Relaxed structures: Im-3m Na(110) on P6/mmm AlB2(10-12)

3 cells of Na(110) on 2 of AlB2(10-12), with [1-10] along [1-210]; the film is strained by +1.0% and −2.5% in the plane and +1.4% along its normal. The learned potential PET-MAD placed the film on the substrate, for up to three pairs of terminations. DFT then relaxed up to 6 Å on each side of the interface, with the rest of the substrate held and the rest of the film rigid, and the same atoms of each slab alone.

The interface (Al16B32Na12), relaxed in r2SCAN+rVV10:
60
Lattice="-5.9766 0 0 -2.9883 -6.1195 0 0 0 34.56" pbc="T T F"
Al -5.979 -5.375 6.816
Al -2.991 -5.375 6.816
B -5.981 -1.535 7.452
B -2.993 -1.535 7.452
B -4.486 -0.798 7.752
B -1.498 -0.798 7.752
Al -4.492 -3.073 7.936
Al -1.503 -3.073 7.936
B -7.469 -5.38 8.63
B -4.481 -5.38 8.63
B -5.976 -4.675 9.107
B -2.988 -4.675 9.107
Al -5.978 -0.908 9.585
Al -2.99 -0.908 9.585
B -5.975 -3.239 10.057
B -2.987 -3.239 10.057
B -4.482 -2.516 10.517
B -1.493 -2.516 10.517
Al -7.474 -4.815 10.933
Al -4.485 -4.815 10.933
B -4.481 -1.032 11.395
B -1.493 -1.032 11.395
B -5.977 -0.306 11.86
B -2.988 -0.306 11.86
Al -5.977 -2.636 12.32
Al -2.988 -2.636 12.32
B -5.978 -4.971 12.783
B -2.99 -4.971 12.783
B -7.47 -4.241 13.239
B -4.482 -4.236 13.233
Al -4.482 -0.429 13.748
Al -1.494 -0.425 13.737
B -4.482 -2.759 14.13
B -1.494 -2.756 14.122
B -5.974 -2.012 14.568
B -2.988 -2.012 14.568
Al -5.975 -4.422 15.131
Al -2.993 -4.422 15.131
B -5.977 -0.558 15.508
B -2.988 -0.558 15.508
B -4.482 -5.987 16.046
B -7.471 -6 16.061
Al -1.495 -2.178 16.447
Al -4.483 -2.175 16.533
B -7.472 -4.414 16.904
B -4.484 -4.407 16.903
B -5.977 -3.639 17.18
B -2.99 -3.639 17.18
Na -5.968 -6.09 18.426
Na -3 -6.088 18.428
Na -7.469 -3.119 19.335
Na -4.479 -3.057 21.314
Na -7.468 -5.227 22.027
Na -1.488 -0.921 21.974
Na -4.437 -5.115 24.898
Na -7.425 -3.075 24.898
Na -4.437 -1.035 24.898
Na -7.425 -5.111 27.895
Na -4.437 -3.071 27.895
Na -1.449 -1.031 27.895

The strained slab of Im-3m Na(110) alone (Na12), relaxed in r2SCAN+rVV10:
12
Lattice="-5.9766 0 0 -2.9883 -6.1195 0 0 0 22.4" pbc="T T F"
Na -4.417 -5.112 6.76
Na -7.408 -3.069 6.785
Na -4.409 -1.035 6.759
Na -7.422 -5.114 9.69
Na -4.434 -3.07 9.69
Na -1.448 -1.019 9.689
Na -4.43 -5.112 12.644
Na -7.418 -3.072 12.644
Na -4.43 -1.033 12.644
Na -7.418 -5.108 15.641
Na -4.429 -3.068 15.641
Na -1.441 -1.029 15.641

The interface (Al16B32Na12), relaxed in r2SCAN+rVV10:
60
Lattice="-5.9766 0 0 -2.9883 -6.1195 0 0 0 34.56" pbc="T T F"
B -5.981 -1.545 6.555
B -2.992 -1.545 6.555
B -4.486 -0.783 6.805
B -1.497 -0.783 6.805
Al -4.487 -3.029 7.238
Al -1.498 -3.029 7.238
B -7.473 -5.351 7.666
B -4.485 -5.351 7.666
B -5.979 -4.676 8.169
B -2.991 -4.676 8.169
Al -5.979 -0.805 8.631
Al -2.99 -0.805 8.631
B -5.976 -3.256 9.158
B -2.987 -3.256 9.158
B -4.482 -2.523 9.598
B -1.494 -2.523 9.598
Al -7.473 -4.822 9.998
Al -4.485 -4.822 9.998
B -4.48 -1.034 10.457
B -1.492 -1.034 10.457
B -5.975 -0.308 10.938
B -2.987 -0.308 10.938
Al -5.977 -2.636 11.387
Al -2.988 -2.636 11.387
B -5.977 -4.966 11.847
B -2.988 -4.966 11.847
B -7.47 -4.23 12.284
B -4.481 -4.244 12.314
Al -4.481 -0.45 12.768
Al -1.493 -0.481 12.828
B -4.481 -2.759 13.192
B -1.492 -2.768 13.214
B -5.975 -2.046 13.672
B -2.987 -2.046 13.671
Al -5.993 -4.309 14.156
Al -2.966 -4.309 14.157
B -5.97 -0.588 14.606
B -2.989 -0.585 14.605
B -7.469 -5.919 14.97
B -4.48 -5.971 15.057
Al -4.48 -2.206 15.565
B -7.467 -4.442 15.898
B -4.478 -4.464 15.975
B -5.973 -3.786 16.412
B -2.984 -3.788 16.415
Al -8.928 -6.05 16.816
Al -6.004 -6.051 16.814
Al -1.489 -2.325 16.892
Na -4.479 -2.566 18.568
Na -7.466 -4.489 19.15
Na -1.49 -0.553 19.547
Na -4.505 -0.444 22.137
Na -4.509 -4.365 22.17
Na -1.522 -2.503 22.339
Na -7.541 -4.467 25.271
Na -4.553 -2.427 25.271
Na -1.564 -0.387 25.271
Na -4.553 -4.463 28.267
Na -1.564 -2.423 28.267
Na -4.553 -0.383 28.267
